Relaxed surfaces of AlRu (Pm-3m)

Miller indices refer to the conventional cell with roughly a = 3.0 Å. A slab's termination, or an adsorbate's site, needn't be the most stable one. Unless it was free, the lattice is the bulk crystal's, which may come from another functional.

A (110) slab (5 Al and 5 Ru atoms), relaxed in r2SCAN:
10
Lattice="2.9823 0 0 0 4.2177 0 0 0 22.8553" pbc="T T F"
Ru 1.491 0 7.225
Al 0 2.109 7.246
Al 0 0 9.318
Ru 1.491 2.109 9.337
Ru 1.491 0 11.428
Al 0 2.109 11.428
Al 0 0 13.537
Ru 1.491 2.109 13.518
Ru 1.491 0 15.63
Al 0 2.109 15.609

A (110) slab with H added as an adsorbate (20 Al, 1 H and 20 Ru atoms), relaxed in r2SCAN with the first 24 atoms held:
41
Lattice="5.9647 4.2177 0 -5.9647 4.2177 0 0 0 22.8553" pbc="T T F"
Al -2.982 2.109 5.996
Al 0 2.109 5.996
Al 2.982 2.109 5.996
Ru -4.473 4.218 5.975
Ru -1.491 4.218 5.975
Ru 1.491 4.218 5.975
Ru 4.473 4.218 5.975
Al 0 6.326 5.996
Al 0 0 8.068
Ru -1.491 2.109 8.087
Ru 1.491 2.109 8.087
Al -2.982 4.218 8.068
Al 0 4.218 8.068
Al 2.982 4.218 8.068
Ru -1.491 6.326 8.087
Ru 1.491 6.326 8.087
Al -2.982 2.109 10.178
Al 0 2.109 10.178
Al 2.982 2.109 10.178
Ru -4.473 4.218 10.178
Ru -1.491 4.218 10.178
Ru 1.491 4.218 10.178
Ru 4.473 4.218 10.178
Al 0 6.326 10.178
Al 0 -0.001 12.314
Ru -1.488 2.109 12.258
Ru 1.488 2.109 12.258
Al -2.988 4.219 12.285
Al 0 4.22 12.296
Al 2.988 4.219 12.285
Ru -1.49 6.326 12.258
Ru 1.49 6.326 12.258
Al -2.98 2.115 14.333
Al 2.98 2.115 14.333
Al 0 2.152 14.332
Al 0 6.303 14.338
Ru -4.463 4.222 14.432
Ru -1.519 4.224 14.374
Ru 1.519 4.224 14.374
Ru 4.463 4.222 14.432
H 0 0.362 15.339

A (110) slab with H added as an adsorbate (20 Al, 1 H and 20 Ru atoms), relaxed in r2SCAN with the first 24 atoms held:
41
Lattice="5.9647 4.2177 0 -5.9647 4.2177 0 0 0 22.8553" pbc="T T F"
Al -2.982 2.109 5.996
Al 0 2.109 5.996
Al 2.982 2.109 5.996
Ru -4.473 4.218 5.975
Ru -1.491 4.218 5.975
Ru 1.491 4.218 5.975
Ru 4.473 4.218 5.975
Al 0 6.326 5.996
Al 0 0 8.068
Ru -1.491 2.109 8.087
Ru 1.491 2.109 8.087
Al -2.982 4.218 8.068
Al 0 4.218 8.068
Al 2.982 4.218 8.068
Ru -1.491 6.326 8.087
Ru 1.491 6.326 8.087
Al -2.982 2.109 10.178
Al 0 2.109 10.178
Al 2.982 2.109 10.178
Ru -4.473 4.218 10.178
Ru -1.491 4.218 10.178
Ru 1.491 4.218 10.178
Ru 4.473 4.218 10.178
Al 0 6.326 10.178
Al 0.013 0.018 12.276
Ru -1.491 2.111 12.272
Ru 1.491 2.12 12.268
Al -2.98 4.232 12.29
Al -0.002 4.232 12.29
Al 2.969 4.236 12.276
Ru 1.491 6.337 12.268
Ru -1.491 6.355 12.272
Al -2.972 2.116 14.365
Al -0.01 2.116 14.365
Ru -4.511 4.214 14.375
Ru -1.491 4.182 14.401
Ru 1.528 4.214 14.375
Ru 4.473 4.16 14.352
Al -3.006 6.285 14.36
Al 0.023 6.285 14.36
H -1.491 2.998 15.576

A (110) slab with CO added as an adsorbate (20 Al, 1 C, 1 O and 20 Ru atoms), relaxed in r2SCAN with the first 24 atoms held:
42
Lattice="5.9647 4.2177 0 -5.9647 4.2177 0 0 0 22.8553" pbc="T T F"
Al -2.982 2.109 5.996
Al 0 2.109 5.996
Al 2.982 2.109 5.996
Ru -4.473 4.218 5.975
Ru -1.491 4.218 5.975
Ru 1.491 4.218 5.975
Ru 4.473 4.218 5.975
Al 0 6.326 5.996
Al 0 0 8.068
Ru -1.491 2.109 8.087
Ru 1.491 2.109 8.087
Al -2.982 4.218 8.068
Al 0 4.218 8.068
Al 2.982 4.218 8.068
Ru -1.491 6.326 8.087
Ru 1.491 6.326 8.087
Al -2.982 2.109 10.178
Al 0 2.109 10.178
Al 2.982 2.109 10.178
Ru -4.473 4.218 10.178
Ru -1.491 4.218 10.178
Ru 1.491 4.218 10.178
Ru 4.473 4.218 10.178
Al 0 6.326 10.178
Ru -1.492 2.108 12.27
Ru 1.491 2.107 12.276
Al -2.968 4.218 12.29
Al -0.013 4.216 12.279
Al 2.995 4.216 12.279
Al 5.951 4.218 12.29
Ru -1.491 6.326 12.27
Ru 1.491 6.327 12.275
Ru 1.491 4.216 14.338
Al -2.982 2.129 14.365
Al -0.001 2.086 14.366
Ru -1.445 4.217 14.377
Ru 4.428 4.217 14.377
Al -2.982 6.303 14.366
Al 0 6.347 14.365
Ru -4.474 4.218 14.51
C -4.474 4.185 16.378
O -4.473 4.168 17.531

A (110) slab with CO added as an adsorbate (20 Al, 1 C, 1 O and 20 Ru atoms), relaxed in r2SCAN with the first 24 atoms held:
42
Lattice="5.9647 4.2177 0 -5.9647 4.2177 0 0 0 22.8553" pbc="T T F"
Al -2.982 2.109 5.996
Al 0 2.109 5.996
Al 2.982 2.109 5.996
Ru -4.473 4.218 5.975
Ru -1.491 4.218 5.975
Ru 1.491 4.218 5.975
Ru 4.473 4.218 5.975
Al 0 6.326 5.996
Al 0 0 8.068
Ru -1.491 2.109 8.087
Ru 1.491 2.109 8.087
Al -2.982 4.218 8.068
Al 0 4.218 8.068
Al 2.982 4.218 8.068
Ru -1.491 6.326 8.087
Ru 1.491 6.326 8.087
Al -2.982 2.109 10.178
Al 0 2.109 10.178
Al 2.982 2.109 10.178
Ru -4.473 4.218 10.178
Ru -1.491 4.218 10.178
Ru 1.491 4.218 10.178
Ru 4.473 4.218 10.178
Al 0 6.326 10.178
Al 0 0 12.325
Ru -1.488 2.099 12.264
Ru 1.487 2.099 12.264
Al -2.966 4.218 12.265
Al 0 4.219 12.309
Al 2.966 4.218 12.265
Ru -1.488 6.337 12.264
Ru 1.488 6.337 12.264
Al 0 2.176 14.326
Al -2.983 6.323 14.337
Al 0 6.253 14.326
Al 2.982 6.322 14.337
Ru -1.55 4.215 14.382
Ru 1.549 4.215 14.382
Ru -4.488 4.214 14.477
Ru 4.487 4.214 14.476
C 0 0.002 15.843
O -0.003 0.008 17.027
